Relaxed point defects in Ti4Ge3Si (P21/m)

Each is one defect in a periodic cell, named by the atoms that it adds and removes. Nearby atoms may have rearranged, and its site needn't be the most stable one. Unless it was free, the lattice is the bulk crystal's, which may come from another functional.

One interstitial S atom (Ge24SSi8Ti32), relaxed in r2SCAN with the lattice free:
65
Lattice="-5.1163 0 -13.3688 10.2342 7.4525 13.3763 10.2342 -7.4525 13.3764" pbc="T T T"
Ge -3.341 -0.905 -10.384
Ti -1.842 -0.914 -7.99
Ge -0.867 0.917 -6.378
Ti -0.615 -0.928 -4.495
Si 1.933 -4.641 -3.603
Si 1.807 -0.967 -3.606
Si 1.694 2.812 -3.558
Ti 0.698 0.92 -2.196
Ti 3.257 -4.641 -1.175
Ti 3.246 -0.916 -1.182
Ti 3.238 2.812 -1.216
Ge 0.809 -0.928 -0.36
Ge 4.304 0.956 0.333
Ge 4.304 4.668 0.333
Ge 4.313 -2.774 0.353
Ti 1.875 0.947 1.16
Ti 4.439 -4.641 2.194
Ti 4.431 -0.906 2.184
Ti 4.426 2.812 2.183
Ge 6.896 -4.641 2.986
Ge 6.893 -0.924 2.992
Ge 6.885 2.812 2.979
Si 3.298 -2.766 3.594
Si 3.307 0.954 3.61
Ti 5.732 -2.788 4.445
Ti 5.737 0.949 4.442
Ti 5.737 4.674 4.442
Ti 8.332 -4.641 5.407
Ti 8.392 -0.915 5.387
Ti 8.308 2.812 5.355
Ge 5.964 -4.641 6.326
Ge 5.984 -0.916 6.272
Ge 5.754 2.812 6.273
Ge 9.367 -2.747 6.998
Ge 9.518 0.862 6.953
Ge 9.518 4.761 6.953
S 7.985 2.812 7.692
Ti 6.976 -2.792 7.937
Ti 6.924 0.781 7.942
Ti 6.924 4.843 7.942
Ti 9.585 -4.641 8.839
Ti 9.619 -0.901 8.882
Ti 9.827 2.812 9.046
Si 12.041 -0.862 9.771
Ge 8.501 -6.511 10.359
Ge 8.501 -2.771 10.359
Ge 8.456 0.928 10.357
Ge 8.456 4.695 10.357
Ti 10.932 -2.75 11.181
Ti 10.933 0.981 11.178
Ti 10.933 4.642 11.178
Ti 13.48 -0.913 12.195
Ge 11.044 -4.641 13.01
Ge 11.044 -0.901 13.016
Ge 11.055 2.812 13.035
Ge 14.547 0.944 13.729
Ti 12.109 -2.777 14.536
Ti 12.111 0.941 14.545
Ti 12.111 4.682 14.545
Ti 14.665 -0.924 15.561
Si 13.541 -2.784 16.987
Si 13.532 0.937 16.971
Ti 15.966 0.959 17.821
Ge 16.218 -0.913 19.648
Ti 17.21 0.962 21.314
